Relaxed surfaces of RhAgY2 (Fm-3m)

Miller indices refer to the conventional cell with roughly a = 7.0 Å. A slab's termination, or an adsorbate's site, needn't be the most stable one. Unless it was free, the lattice is the bulk crystal's, which may come from another functional.

A (110) slab (6 Ag, 6 Rh and 12 Y atoms), relaxed in PBEsol:
24
Lattice="4.919 0 0 0 6.9565 0 0 0 27.5975" pbc="T T F"
Y 2.459 1.699 7.601
Y 2.459 5.257 7.601
Ag 0 3.478 7.718
Rh 0 0 8.024
Rh 2.459 3.478 9.871
Ag 2.459 0 10.031
Y 0 1.752 10.126
Y 0 5.205 10.126
Y 2.459 1.744 12.54
Y 2.459 5.213 12.54
Rh 0 0 12.664
Ag 0 3.478 12.651
Ag 2.459 0 14.946
Rh 2.459 3.478 14.933
Y 0 1.735 15.058
Y 0 5.222 15.058
Y 2.459 1.727 17.471
Y 2.459 5.23 17.471
Ag 0 3.478 17.567
Rh 0 0 17.727
Rh 2.459 3.478 19.573
Ag 2.459 0 19.879
Y 0 1.779 19.996
Y 0 5.177 19.996

A (111) slab (8 Ag, 8 Rh and 16 Y atoms), relaxed in PBEsol:
32
Lattice="4.919 0 0 0 8.52 0 0 0 31.3654" pbc="T T F"
Ag 0 2.885 7.83
Y 2.459 1.298 8.61
Y 0 5.793 8.668
Rh 2.459 4.3 9.799
Rh 0 8.501 9.832
Y 0 2.851 10.651
Y 2.459 7.092 10.691
Ag 2.459 1.42 11.566
Ag 0 5.679 11.613
Y 0 0.01 12.694
Y 2.459 4.259 12.651
Rh 0 2.85 13.694
Rh 2.459 7.101 13.693
Y 2.459 1.425 14.668
Y 0 5.678 14.676
Ag 0 0.001 15.7
Ag 2.459 4.259 15.665
Y 0 2.835 16.698
Y 2.459 7.102 16.689
Rh 2.459 1.41 17.672
Rh 0 5.679 17.672
Y 0 0.001 18.714
Y 2.459 4.25 18.672
Ag 0 2.84 19.8
Ag 2.459 7.101 19.753
Y 2.459 1.409 20.715
Y 0 5.688 20.674
Rh 2.459 4.279 21.533
Rh 0 8.48 21.566
Y 2.459 6.987 22.697
Y 0 2.962 22.755
Ag 2.459 1.375 23.536

A (331) slab (14 Ag, 14 Rh and 28 Y atoms), relaxed in PBEsol with the first 22 atoms held:
56
Lattice="9.838 0 0 2.4595 10.7207 0 0 0 26.4715" pbc="T T F"
Y 2.459 9.592 11.241
Y 7.378 9.592 11.241
Rh 4.919 7.899 11.64
Rh 9.838 7.899 11.64
Y 2.459 6.207 12.039
Y 7.378 6.207 12.039
Ag 4.919 4.514 12.438
Ag 9.838 4.514 12.438
Y 2.459 2.821 12.837
Y 7.378 2.821 12.837
Rh 4.919 1.128 13.236
Rh 9.838 1.128 13.236
Y 4.919 10.156 13.635
Y 9.838 10.156 13.635
Ag 2.459 8.464 14.034
Ag 7.378 8.464 14.034
Y 4.919 6.771 14.433
Y 9.838 6.771 14.433
Rh 2.459 5.078 14.832
Rh 7.378 5.078 14.832
Y 4.919 3.385 15.231
Y 9.838 3.385 15.231
Ag 4.917 3.051 7.706
Y 7.615 1.948 8.194
Y 2.215 1.959 8.194
Rh 4.932 0.19 8.83
Rh 9.836 0.177 8.825
Y 4.935 9.168 8.755
Y 9.82 9.161 8.757
Ag 7.381 7.348 9.301
Ag 2.455 7.369 9.306
Y 4.914 5.543 9.534
Y 9.84 5.511 9.57
Rh 2.421 3.917 10.237
Rh 7.417 3.913 10.245
Y 4.919 2.272 10.504
Y 9.838 2.249 10.62
Ag 2.479 0.549 10.772
Ag 7.36 0.54 10.777
Ag 2.44 1.708 15.699
Ag 7.396 1.717 15.694
Y 4.919 0.008 15.852
Y 2.459 10.706 15.967
Rh 4.957 9.061 16.235
Rh 9.8 9.064 16.226
Y 2.464 7.435 16.937
Y 7.377 7.467 16.901
Ag 4.924 5.609 17.166
Ag 9.835 5.63 17.17
Rh 4.921 2.08 17.646
Rh 9.825 2.067 17.641
Y 2.444 3.81 17.716
Y 7.396 3.817 17.715
Y 2.704 0.298 18.277
Y 7.142 0.309 18.277
Ag 2.462 9.927 18.765

A (211) slab (8 Ag, 8 Rh and 16 Y atoms), relaxed in PBEsol:
32
Lattice="4.919 0 0 0 12.049 0 0 0 25.2399" pbc="T T F"
Ag 0 5.882 7.641
Y 0 2.703 7.691
Y 0 8.972 7.688
Rh 0 11.874 8.142
Y 2.459 5.078 8.974
Y 2.459 11.123 9.029
Ag 2.459 2.105 9.141
Rh 2.459 8.146 9.21
Rh 0 3.915 10.319
Y 0 6.999 10.449
Ag 0 9.971 10.437
Y 0 0.957 10.608
Ag 2.459 6.007 11.805
Y 2.459 3.022 11.908
Y 2.459 9.064 11.882
Rh 2.459 0.033 11.985
Y 0 5.011 13.332
Rh 0 8 13.255
Ag 0 2.025 13.435
Y 0 11.017 13.358
Y 2.459 7.076 14.632
Y 2.459 1.034 14.791
Ag 2.459 10.111 14.803
Rh 2.459 4.118 14.921
Rh 0 11.936 16.03
Ag 0 5.928 16.099
Y 0 8.959 16.211
Y 0 2.955 16.266
Rh 2.459 8.208 17.098
Y 2.459 5.329 17.549
Ag 2.459 2.151 17.599
Y 2.459 11.109 17.552
